Relaxed structures: Fm-3m MgO(100) on Pnma Ca2Si(100)

10 cells of MgO(100) on 2 of Ca2Si(100), with [021] along [001]; the film is strained by +2.8% and −3.8% in the plane and +0.5% along its normal. The learned potential PET-MAD placed the film on the substrate, for up to three pairs of terminations. DFT then relaxed up to 6 Å on each side of the interface, with the rest of the substrate held and the rest of the film rigid, and the same atoms of each slab alone.

The strained slab of Fm-3m MgO(100) alone (90 Mg and 90 O atoms), relaxed in r2SCAN+rVV10:
180
Lattice="0 8.9982 0 -9.618 0 0 0 0 30.24" pbc="T T F"
O -4.979 0.627 6.675
Mg -0.17 0.627 6.715
Mg -6.902 1.527 6.715
O -2.094 1.526 6.675
O -8.826 2.426 6.675
Mg -4.017 2.426 6.715
O -5.941 3.326 6.675
Mg -1.132 3.326 6.715
Mg -7.864 4.226 6.715
O -3.055 4.226 6.675
Mg -4.979 5.126 6.715
O -0.17 5.126 6.675
O -6.902 6.026 6.675
Mg -2.094 6.026 6.715
Mg -8.826 6.926 6.715
O -4.017 6.926 6.675
Mg -5.941 7.825 6.715
O -1.132 7.825 6.675
O -7.864 8.725 6.675
Mg -3.055 8.725 6.715
Mg -4.979 0.627 8.801
O -0.17 0.627 8.808
O -6.902 1.526 8.808
Mg -2.093 1.526 8.801
Mg -8.826 2.426 8.801
O -4.017 2.426 8.808
Mg -5.941 3.326 8.801
O -1.132 3.326 8.808
O -7.864 4.226 8.808
Mg -3.055 4.226 8.801
O -4.979 5.126 8.808
Mg -0.17 5.126 8.801
Mg -6.902 6.026 8.801
O -2.093 6.026 8.808
O -8.826 6.925 8.808
Mg -4.017 6.926 8.801
O -5.941 7.825 8.808
Mg -1.132 7.825 8.801
Mg -7.864 8.725 8.801
O -3.055 8.725 8.808
O -4.979 0.627 10.911
Mg -0.17 0.627 10.912
Mg -6.902 1.526 10.912
O -2.093 1.526 10.911
O -8.826 2.426 10.911
Mg -4.017 2.426 10.912
O -5.94 3.326 10.911
Mg -1.131 3.326 10.912
Mg -7.864 4.226 10.912
O -3.055 4.226 10.911
Mg -4.979 5.126 10.912
O -0.17 5.126 10.911
O -6.902 6.026 10.911
Mg -2.093 6.026 10.912
Mg -8.826 6.925 10.912
O -4.017 6.925 10.911
Mg -5.94 7.825 10.912
O -1.131 7.825 10.911
O -7.864 8.725 10.911
Mg -3.055 8.725 10.912
Mg -4.978 0.627 13.018
O -0.169 0.627 13.018
O -6.902 1.526 13.018
Mg -2.093 1.526 13.018
Mg -8.826 2.426 13.018
O -4.017 2.426 13.018
Mg -5.94 3.326 13.018
O -1.131 3.326 13.018
O -7.864 4.226 13.018
Mg -3.055 4.226 13.018
O -4.978 5.126 13.018
Mg -0.169 5.126 13.018
Mg -6.902 6.026 13.018
O -2.093 6.026 13.018
O -8.826 6.925 13.018
Mg -4.017 6.925 13.018
O -5.94 7.825 13.018
Mg -1.131 7.825 13.018
Mg -7.864 8.725 13.018
O -3.055 8.725 13.018
O -4.978 0.627 15.12
Mg -0.169 0.627 15.12
Mg -6.902 1.526 15.12
O -2.093 1.526 15.12
O -8.826 2.426 15.12
Mg -4.017 2.426 15.12
O -5.94 3.326 15.12
Mg -1.131 3.326 15.12
Mg -7.864 4.226 15.12
O -3.055 4.226 15.12
Mg -4.978 5.126 15.12
O -0.169 5.126 15.12
O -6.902 6.026 15.12
Mg -2.093 6.026 15.12
Mg -8.826 6.925 15.12
O -4.017 6.925 15.12
Mg -5.94 7.825 15.12
O -1.131 7.825 15.12
O -7.864 8.725 15.12
Mg -3.055 8.725 15.12
Mg -4.978 0.627 17.222
O -0.169 0.627 17.222
O -6.902 1.526 17.222
Mg -2.093 1.526 17.222
Mg -8.826 2.426 17.222
O -4.017 2.426 17.222
Mg -5.94 3.326 17.222
O -1.131 3.326 17.222
O -7.864 4.226 17.222
Mg -3.055 4.226 17.222
O -4.978 5.126 17.222
Mg -0.169 5.126 17.222
Mg -6.902 6.026 17.222
O -2.093 6.026 17.222
O -8.826 6.925 17.222
Mg -4.017 6.925 17.222
O -5.94 7.825 17.222
Mg -1.131 7.825 17.222
Mg -7.864 8.725 17.222
O -3.055 8.725 17.222
O -4.98 0.626 19.31
Mg -0.173 0.627 19.326
Mg -6.906 1.527 19.326
O -2.095 1.526 19.31
O -8.827 2.426 19.31
Mg -4.02 2.426 19.326
O -5.942 3.326 19.31
Mg -1.135 3.326 19.326
Mg -7.867 4.226 19.326
O -3.057 4.226 19.31
Mg -4.982 5.126 19.326
O -0.171 5.125 19.31
O -6.904 6.025 19.31
Mg -2.097 6.026 19.326
Mg -8.829 6.926 19.326
O -4.018 6.925 19.31
Mg -5.944 7.825 19.326
O -1.133 7.825 19.31
O -7.866 8.725 19.31
Mg -3.058 8.725 19.326
Mg -4.981 0.625 21.425
O -0.173 0.626 21.407
O -6.905 1.526 21.407
Mg -2.096 1.525 21.425
Mg -8.828 2.425 21.425
O -4.02 2.426 21.407
Mg -5.943 3.325 21.425
O -1.135 3.325 21.407
O -7.867 4.225 21.407
Mg -3.058 4.224 21.425
O -4.982 5.125 21.407
Mg -0.172 5.124 21.425
Mg -6.905 6.024 21.425
O -2.096 6.025 21.407
O -8.829 6.925 21.407
Mg -4.019 6.924 21.425
O -5.943 7.825 21.407
Mg -1.134 7.824 21.425
Mg -7.867 8.723 21.425
O -3.058 8.724 21.407
O -4.981 0.627 23.533
Mg -0.173 0.626 23.517
Mg -6.906 1.526 23.517
O -2.096 1.526 23.533
O -8.829 2.426 23.533
Mg -4.02 2.426 23.517
O -5.943 3.326 23.533
Mg -1.135 3.326 23.517
Mg -7.867 4.226 23.517
O -3.058 4.226 23.533
Mg -4.982 5.125 23.517
O -0.172 5.126 23.533
O -6.905 6.025 23.533
Mg -2.097 6.025 23.517
Mg -8.829 6.925 23.517
O -4.02 6.925 23.533
Mg -5.944 7.825 23.517
O -1.134 7.825 23.533
O -7.867 8.725 23.533
Mg -3.058 8.725 23.517
